Relaxed structures: amorphous Sb23Ge7S50Se20

A learned potential made each cell by melting and quenching, and DFT then relaxed it at 0 K.

A cell of the glass, with its volume free (Ge7S49Sb22Se20), relaxed in r2SCAN+rVV10:
98
Lattice="14.1083 0 0 0 14.1083 0 0 0 14.1083" pbc="T T T"
Se 4.995 0.475 0.045
S 7.745 7.239 0.013
S 13.052 6.679 0.288
S 4.55 3.919 0.521
Ge 2.493 4.769 0.598
Se 10.704 10.778 0.567
Sb 8.629 13.717 0.794
S 0.925 3.157 0.947
S 6.016 11.364 1.095
S 10.492 4.919 1.283
Sb 1.975 12.3 1.262
Ge 4.65 9.621 1.625
S 10.678 12.716 1.632
S 9.616 1.603 1.824
S 2.219 6.578 1.796
S 1.751 1.63 1.972
Se 10.102 9.184 2.196
S 13.804 12.39 2.268
S 2.659 10.191 2.42
Sb 4.732 1.18 2.596
S 7.098 3.577 2.734
Sb 6.227 6.367 2.726
Sb 12.552 9.214 3.075
S 5.867 8.804 3.254
Sb 9.453 4.19 3.411
S 6.846 0.109 3.475
S 3.46 13.467 3.56
Se 8.629 6.697 3.827
Se 1.18 1.705 4.211
Sb 5.789 12.134 4.193
Sb 0.437 4.212 4.357
S 12.241 7.281 4.614
Se 8.421 11.513 4.673
Sb 13.656 12.803 4.661
S 11.601 0.115 4.809
S 5.082 5.705 4.856
S 12.153 10.836 4.902
Sb 6.012 3.448 4.962
S 12.274 3.926 5.212
S 8.14 3.791 6.233
Se 2.178 11.511 6.304
S 1.694 4.636 6.448
S 6.149 9.183 6.447
Sb 11.866 1.864 6.504
Sb 11.193 8.467 6.483
S 5.637 12.823 6.634
Se 7.909 10.4 6.656
Sb 7.952 6.192 6.828
Sb 3.389 13.776 6.801
S 2.889 8.113 6.887
S 0.133 1.406 6.953
Sb 4.04 10.155 7.536
S 10.25 6.41 7.653
S 13.263 8.455 7.824
Se 10.297 12.408 7.776
Se 4.326 6.724 7.949
Sb 7.79 0.735 7.953
Ge 0.682 3.373 7.964
S 5.713 1.987 8.275
Se 12.514 12.218 8.428
S 13.005 4.385 8.768
Se 6.922 5.606 9.373
Se 9.374 9.302 9.365
Se 3.644 13.285 9.358
S 8.877 2.294 9.529
Sb 1.277 0.2 9.736
Se 2.12 2.718 9.734
Ge 6.897 3.306 9.695
Se 7.138 12.788 9.683
Se 3.08 6.212 9.796
Sb 12.726 9.803 9.798
Se 9.288 11.935 9.954
S 4.502 9.407 10.069
S 0.791 11.059 10.108
S 12.176 1.433 10.281
S 2.988 8.373 10.713
Sb 13.21 3.545 11.123
S 13.909 7.517 11.116
S 9.148 8.143 11.187
S 11.155 4.966 11.6
S 5.995 2.869 11.699
Ge 0.317 12.089 12.067
Ge 11.636 0.467 12.224
S 1.415 14.026 12.191
Ge 12.222 6.792 12.325
S 12.208 12.41 12.3
Se 9.276 0.199 12.364
Sb 5.308 5.071 12.522
S 10.669 8.445 12.511
S 1.872 5.357 12.648
Se 6.499 8.606 12.932
S 7.666 5.363 13.245
Sb 1.144 7.522 13.64
S 0.977 10.724 13.644
S 12.348 1.922 13.749
Sb 10.043 2.995 13.934
S 4.497 8.356 13.864
S 4.793 12.394 13.872

A cell of the glass, with its volume free (Ge7S51Sb24Se20), relaxed in r2SCAN+rVV10:
102
Lattice="14.4321 0 0 0 14.4321 0 0 0 14.4321" pbc="T T T"
Sb 12.577 12.34 0.094
Se 10.05 0.679 0.23
Sb 1.701 14.034 0.179
S 2.611 7.691 0.293
Sb 3.344 3.25 0.471
Sb 5.001 11.004 0.812
S 5.019 5.122 0.864
S 10.001 7.94 1.021
Se 13.805 10.371 1.252
S 6.105 8.153 1.473
Se 5.06 13.575 1.588
Ge 3.229 6.194 1.755
S 9.604 13.502 1.76
S 1.849 4.483 2.016
S 13.327 13.741 1.986
S 13.17 3.028 2.324
S 12.583 6.589 2.723
Sb 8.338 8.647 2.691
Sb 7.551 0.754 2.865
Sb 11.263 4.459 2.944
S 3.746 10.529 2.883
S 1.854 1.22 3.3
Ge 4.874 8.644 3.251
Sb 11.406 0.279 3.436
Se 5.509 2.695 3.437
S 8.283 6.446 3.826
S 3.556 6.959 3.827
S 14.147 6.367 3.99
S 9.142 2.136 4.25
Sb 0.67 13.252 4.346
Sb 9.008 11.721 4.535
Sb 3.786 1.406 4.607
Sb 14.094 3.259 4.586
S 10.419 9.476 4.724
S 7.12 13.835 4.809
Se 6.175 9.26 5.143
S 11.019 12.991 5.128
S 11.825 4.002 5.276
Se 13.457 0.643 5.375
S 4.264 13.585 5.376
Ge 7.221 7.147 5.67
S 1.302 10.136 5.665
Se 13.505 7.529 5.817
Se 14.038 11.387 6.085
Sb 7.782 1.922 6.326
Se 5.724 5.377 6.258
Se 2.264 13.602 6.46
Ge 9.648 9.408 6.782
S 8.427 11.293 6.911
Se 3.38 2.419 7.043
S 8.954 3.968 7.261
S 8.525 7.592 7.414
Sb 2.968 10.814 7.447
Se 12.776 6.22 7.595
S 4.02 8.631 7.85
S 8.99 0.436 7.912
S 13.954 3.113 8.034
S 4.914 1.331 8.144
Sb 10.897 1.931 8.25
S 11.28 9.449 8.306
S 4.997 12.144 8.322
S 5.681 5.429 8.449
Sb 0.07 0.723 8.53
S 0.001 6.521 9.031
S 12.308 0.04 9.301
Sb 7.47 3.897 9.324
Se 4.184 13.916 9.27
Sb 10.648 11.586 9.363
Se 1.54 10.548 9.548
Sb 0.991 4.304 9.649
Ge 3.253 8.833 9.957
S 8.834 5.816 10.18
S 10.371 2.582 10.606
Sb 11.407 4.783 10.598
S 1.187 1.115 10.7
S 2.447 7.032 10.893
Se 8.688 10.832 10.902
S 12.621 11.391 10.897
S 12.879 9.312 11.116
S 4.873 9.627 11.256
S 5.908 4.592 11.686
Sb 3.86 11.842 11.711
Se 13.835 4.18 11.769
Sb 9.577 8.675 11.999
Ge 7.713 5.691 12.139
Sb 13.744 1.458 12.253
S 14.29 8.95 12.534
S 6.112 12.422 12.618
Se 2.631 4.359 12.695
S 7.411 7.781 12.794
S 3.401 0.319 12.867
Sb 4.055 6.521 12.9
S 8.675 0.311 13.028
S 10.901 5.295 13.019
S 0.035 13.097 13.006
Se 6.859 1.564 13.27
S 9.098 4.452 13.448
Ge 5.364 14.189 13.762
Se 2.72 11.139 13.959
S 0.683 1.873 14.25
S 13.351 8.674 14.336
Se 9.861 9.857 14.327

A cell of the glass, with its volume free (Ge7S49Sb22Se20), relaxed in r2SCAN+rVV10:
98
Lattice="13.9355 0 0 0 13.9355 0 0 0 13.9355" pbc="T T T"
Sb 9.672 11.448 0.22
Sb 3.239 12.076 0.336
Ge 0.645 9.588 0.449
Sb 10.616 4.41 0.649
S 1.788 0.1 0.782
S 0.34 7.393 0.762
S 3.706 7.385 0.804
S 8.837 9.282 0.935
S 12.548 10.323 1.002
Sb 12.414 0.972 1.39
Sb 12.157 7.912 1.93
S 6.543 12.231 1.909
S 10.438 2.281 1.963
S 1.967 10.651 1.986
S 4.757 13.162 2.016
S 9.031 5.529 2.153
Sb 4.537 9.145 2.288
S 4.318 3.944 2.802
S 2.331 4.033 3.195
S 12.678 5.365 3.243
Se 6.819 7.83 3.28
S 11.254 13.051 3.304
S 13.687 1.671 3.537
Se 13.715 8.526 4.018
S 7.381 2.66 4.082
Se 9.276 10.481 4.074
Sb 5.021 1.815 4.153
Sb 10.092 4.683 4.21
Se 3.226 8.09 4.21
Sb 9.059 13.878 4.274
Se 7.055 9.756 4.637
Se 2.477 13.877 4.656
Ge 12.231 0.556 4.752
Sb 5.098 6.346 4.84
S 2.061 5.007 5.013
S 4.163 12.482 5.208
Se 7.617 4.397 5.443
Sb 12.812 6.478 5.411
Sb 13.017 10.775 5.368
S 10.359 6.833 5.481
S 10.4 1.547 5.584
S 5.813 13.528 5.616
Se 9.339 11.856 5.977
S 1.387 10.769 6.147
S 4.77 2.801 6.374
S 12.909 13.481 6.618
Ge 2.753 3.684 6.705
S 4.678 9.438 6.876
Sb 1.427 13.115 7.048
Se 5.76 7.502 7.091
S 12.114 9.457 7.255
S 1.278 2.347 7.695
S 7.533 0.965 7.849
S 12.032 4.506 8.312
S 3.323 5.052 8.337
S 4.167 13.802 8.611
S 9.397 0.616 8.673
S 13.813 5.45 8.721
Se 8.575 9.816 8.819
Se 1.627 8.535 8.948
Sb 10.473 6.323 8.992
Ge 13.547 9.763 8.974
S 6.953 11.326 8.992
Se 8.657 4.517 9.277
Sb 4.96 9.88 9.305
S 0.082 11.928 9.296
S 12.396 0.965 9.737
Sb 2.537 3.122 9.778
Se 3.54 12.04 9.786
Sb 6.229 0.423 9.973
S 7.904 8.135 10
Sb 11.715 12.232 10.259
Se 5.953 2.955 10.577
Se 0.52 4.614 10.671
Se 9.065 0.761 10.846
Se 12.155 9.453 10.802
Sb 10.213 3.314 11.023
S 1.478 0.568 11.115
S 3.673 6.954 11.207
S 11.39 5.942 11.387
Sb 1.287 7.729 11.41
Ge 13.25 0.832 11.723
S 9.259 10.935 11.853
S 1.636 10.027 12.446
Sb 8.118 8.675 12.491
S 12.507 12.815 12.546
S 4.607 0.284 12.558
S 5.804 9.776 12.694
Ge 2.577 1.208 12.935
Se 10.516 7.277 12.92
Ge 4.899 7.718 12.897
S 8.847 3.739 13.016
Se 6.839 6.401 12.951
Sb 5.617 2.492 13.132
S 3.009 3.327 13.125
Se 13.136 2.632 13.28
S 7.856 0.78 13.847
S 7.28 12.779 13.929

A cell of the glass, with its volume free (Ge7S51Sb24Se20), relaxed in r2SCAN+rVV10:
102
Lattice="14.1819 0 0 0 14.1819 0 0 0 14.1819" pbc="T T T"
S 11.659 9.503 0.141
Sb 7.137 11.903 0.121
S 3.865 0.729 0.349
Sb 2.88 3.038 0.345
Se 5.994 1.064 0.433
Sb 9.235 9.028 0.687
S 5.073 10.647 0.849
S 9.047 1.456 0.981
S 10.849 4.583 1.141
S 13.821 6.658 1.242
Ge 12.465 11.318 1.174
S 7.089 6.347 1.257
S 0.505 11.362 1.343
Sb 13.261 4.261 1.405
S 1.641 6.205 1.422
S 5.723 4.798 1.512
Se 8.672 11.184 2.144
Se 12.488 1.152 2.58
S 2.46 2.93 2.782
S 6.265 3.666 3.097
Sb 10.021 0.544 3.153
S 11.878 11.518 3.316
Se 6.592 13.54 3.341
Sb 5.784 11.086 3.577
Sb 4.133 0.228 3.778
Sb 1.812 5.106 3.759
Se 11.095 7.726 3.774
Sb 0.148 11.344 3.804
S 13.598 4.47 3.904
S 0.316 8.846 3.902
S 9.484 2.881 4.068
S 7.559 7.538 4.439
Se 3.534 12.027 4.607
Se 5.211 4.775 4.748
S 4.271 8.492 5.008
Sb 13.059 1.76 5.084
S 0.876 0.447 5.181
Ge 12.866 8.282 5.29
Ge 9.476 8.137 5.416
S 10.812 3.416 5.462
S 11.345 0.105 5.877
Ge 6.252 8.438 6.02
S 4.819 0.955 6.061
S 6.956 10.618 6.116
Se 9.219 10.413 6.157
Ge 4.418 3.101 6.301
Se 13.466 6.32 6.501
S 2.298 3.576 6.608
S 12.078 10.034 6.595
S 1.359 10.149 6.702
S 8.153 1.373 6.876
Sb 7.857 5.284 6.965
Ge 3.13 8.853 6.968
S 9.932 6.761 7.117
Sb 10.467 1.777 7.496
Se 13.505 2.811 7.476
S 2.53 6.747 7.523
Sb 1.478 1.326 7.649
Se 6.344 7.224 8.016
Sb 2.449 11.834 8.142
S 5.476 3.69 8.205
S 0.607 6.937 8.157
Se 14.051 13.078 8.292
Se 4.534 9.999 8.413
S 12.383 9.539 8.622
S 5.995 13.747 8.812
S 8.819 4.282 9.002
Sb 7.282 2.188 9.051
Se 7.756 12.494 9.328
Se 10.541 9.794 9.781
S 11.844 6.42 10.124
Sb 9.543 7.271 10.079
S 9.35 13.81 10.073
S 1.762 10.593 10.169
S 1.718 2.458 10.254
Sb 3.922 13.837 10.423
Sb 12.074 3.5 10.605
Sb 13.962 11.982 10.62
S 1.74 7.263 10.906
S 12.63 1.092 11.287
Se 4.538 2.031 11.486
Ge 0.62 1.272 11.719
Se 6.109 5.561 11.742
S 4.678 8.894 11.769
S 5.155 12.253 11.803
S 9.948 3.295 11.92
S 2.647 5.794 11.917
S 1.393 13.36 11.942
Se 0.348 8.351 12.242
S 13.567 4.485 12.315
Se 9.187 13.868 12.327
S 6.476 1.693 12.411
Sb 12.485 6.703 12.568
S 9.436 7.09 12.68
Sb 3.574 10.738 12.94
S 8.062 10.017 12.969
S 10.453 12.192 12.979
Sb 4.498 6.951 13.202
Sb 8.06 5.161 13.414
S 12.129 13.045 13.924
Sb 10.988 2.443 14.033
Se 0.724 1.717 14.065

A cell of the glass, with its volume free (Ge7S49Sb22Se20), relaxed in r2SCAN+rVV10:
98
Lattice="13.9872 0 0 0 13.9872 0 0 0 13.9872" pbc="T T T"
Sb 11.525 1.838 0.005
S 3.331 4.705 0.115
Ge 1.082 4.657 0.183
Sb 4.272 12.243 0.574
S 11.337 4.204 0.732
Sb 12.748 10.702 0.739
S 1.529 13.474 0.745
S 9.363 0.805 0.788
S 1.781 8.917 0.978
S 6.679 11.49 1.002
Se 5.433 7.721 1.142
S 10.372 10.55 1.398
Se 4.928 0.545 1.725
Sb 2.497 1.493 1.874
S 12.638 1.343 2.242
Se 0.474 5.086 2.493
Ge 1.243 12.62 2.828
S 2.314 9.15 2.906
Sb 10.063 13.883 2.923
S 13.255 11.681 3.044
S 9.033 5.365 3.267
Se 3.105 11.188 3.37
S 7.415 6.509 3.512
S 7.592 13.884 3.543
S 11.975 2.711 3.592
Se 2.178 4.366 3.918
S 1.688 0.452 4.009
S 10.05 2.092 4.129
Se 11.035 8.953 4.173
Se 5.482 2.898 4.328
S 11.843 6.842 4.304
Se 3.433 6.306 4.422
S 8.42 10.688 4.498
S 10.272 5.673 4.935
Sb 5.929 5.321 5.242
Se 7.612 12.527 5.257
S 11.77 10.236 5.801
S 12.702 0.341 6.187
Sb 6.968 2.165 6.305
S 7.932 4.408 6.421
S 5.906 7.485 6.525
S 1.593 9.21 6.598
Sb 8.444 8.951 6.672
Se 1.864 2.373 6.798
Sb 3.7 11.198 6.775
S 1.55 12.482 6.789
S 4.745 13.615 7.002
Sb 12.274 2.669 7.119
S 0.621 5.635 7.16
Sb 2.579 7.143 7.269
Ge 2.707 0.264 7.527
S 4.562 4.684 7.547
Sb 12.776 7.233 7.459
S 10.655 9.914 7.522
S 6.883 10.639 7.608
S 10.013 2.037 7.909
Se 12.333 12.993 7.866
Sb 9.806 13.573 7.9
Se 5.306 2.768 8.29
Se 11.179 5.524 8.415
Sb 6.426 6.229 8.673
Ge 1.305 2.499 9.105
S 8.495 8.041 9.175
S 3.668 11.071 9.266
S 13.097 2.28 9.411
Sb 1.316 10.507 9.374
S 2.339 0.611 9.757
S 4.991 7.891 9.804
Sb 6.748 9.635 9.897
S 13.449 7.772 10
Se 1.684 7.937 10.107
Se 2.081 4.481 10.176
S 8.572 3.913 10.301
Sb 7.027 0.837 10.381
S 11.851 11.369 10.489
Se 9.227 13.411 10.462
Sb 12.771 5.513 11.056
S 5.275 4.917 11.324
S 10.167 3.219 11.442
Se 6.059 12.653 11.415
Sb 13.472 12.989 11.537
S 11.319 10.023 11.915
Ge 7.104 3.951 12.017
S 10.781 6.698 11.996
Se 1.229 11.164 11.999
Sb 3.422 3.235 12.076
S 4.255 13.462 12.325
S 4.589 9.96 12.546
S 6.878 1.827 12.627
S 8.193 9.016 12.892
Ge 10.094 4.873 13.015
Se 0.653 2.594 13.15
Se 0.129 6.557 13.18
Sb 9.432 11.178 13.18
Sb 3.528 7.826 13.399
S 7.988 5.155 13.671
S 12.269 12.905 13.671
Ge 6.31 9.571 13.936

A cell of the glass, with its volume free (Ge7S51Sb24Se20), relaxed in r2SCAN+rVV10:
102
Lattice="14.1947 0 0 0 14.1947 0 0 0 14.1947" pbc="T T T"
Sb 1.351 9.443 0.184
Sb 9.287 7.672 0.312
S 9.004 10.124 0.488
Ge 7.473 3.422 0.608
Se 1.234 4.741 0.927
Sb 4.293 7.828 1.182
Sb 1.174 13.135 1.167
S 11.895 8.57 1.326
S 5.318 10.105 1.29
S 12.778 1.9 1.455
S 11.296 5.116 1.563
Se 3.481 1.862 1.701
Se 9.109 2.096 1.837
S 13.517 11.515 1.776
S 6.326 4.739 1.865
Se 2.268 8.818 2.485
Ge 11.779 6.936 2.743
S 5.265 1.541 2.982
Sb 1.501 3.319 3.153
Se 7.37 13.076 3.221
S 5.278 13.622 3.201
Sb 11.726 3.268 3.267
S 2.229 12.702 3.342
S 8.534 6.513 3.42
S 11.073 13.486 3.396
S 13.785 6.596 3.685
Ge 13.069 12.467 3.728
S 2.896 5.23 3.771
Sb 6.738 9.457 3.994
S 8.34 4.463 4.222
Se 0.642 14.032 4.213
S 10.141 7.279 4.32
S 5.319 7.397 4.342
S 13.481 4.734 4.493
S 4.796 10.682 4.867
S 10.867 0.353 5.142
Sb 4.635 4.146 5.136
S 10.002 4.076 5.123
Se 12.635 1.667 5.26
S 3.116 2.086 5.39
S 12.403 11.239 5.594
Se 7.852 13.051 5.598
S 2.082 8.26 5.742
S 13.105 9.392 5.729
Se 9.107 11.091 5.694
Sb 4.439 8.65 6.286
S 7.79 9.427 6.278
S 1.622 2.678 6.647
S 1.657 11.763 6.821
S 6.804 2.947 7.396
Se 3.951 5.206 7.428
Sb 0.872 9.548 7.427
S 4.887 14.095 7.441
S 7.416 6.531 7.509
S 10.982 6.768 7.494
S 12.965 0.035 7.968
S 12.31 3.504 8.073
Ge 6.152 4.881 8.272
S 0.261 6.465 8.299
Sb 5.225 11.818 8.273
Se 1.879 1.453 8.49
S 10.308 8.383 8.564
Sb 8.831 2.002 8.674
Sb 0.724 12.949 8.829
Se 13.181 10.828 9.135
Se 7.454 12.727 9.208
Sb 4.488 1.474 9.275
Sb 12.292 5.668 9.287
Se 2.513 9.071 9.462
Sb 13.125 1.806 9.686
Sb 8.293 7.323 9.663
S 6.705 9.214 9.706
S 9.377 4.128 9.78
Se 3.583 12.05 10.315
Sb 1.482 6.871 10.404
S 10.636 13.295 10.486
Se 5.828 5.019 10.649
S 10.814 1.131 10.666
Se 7.402 1.431 10.825
Sb 8.143 10.849 10.841
S 3.906 14.091 11.081
Ge 7.748 3.732 11.281
S 13.651 7.952 11.366
Sb 14.101 10.68 11.611
Se 13.225 4.282 12.009
Se 13.89 13.51 12.118
S 2.824 3.063 12.194
Ge 11.682 12.796 12.437
S 10.651 7.186 12.456
S 6.494 11.568 12.511
S 11.824 10.579 12.555
Se 6.96 7.709 13.103
S 8.701 4.428 13.18
S 3.082 8.148 13.194
Sb 0.685 2.832 13.427
Sb 12.806 6.655 13.476
S 6.013 2.213 13.605
Ge 6.912 9.914 13.929
S 2.484 11.614 13.983
Sb 10.853 1.819 14.057
Sb 4.207 3.865 14.144
S 10.513 13.564 14.154
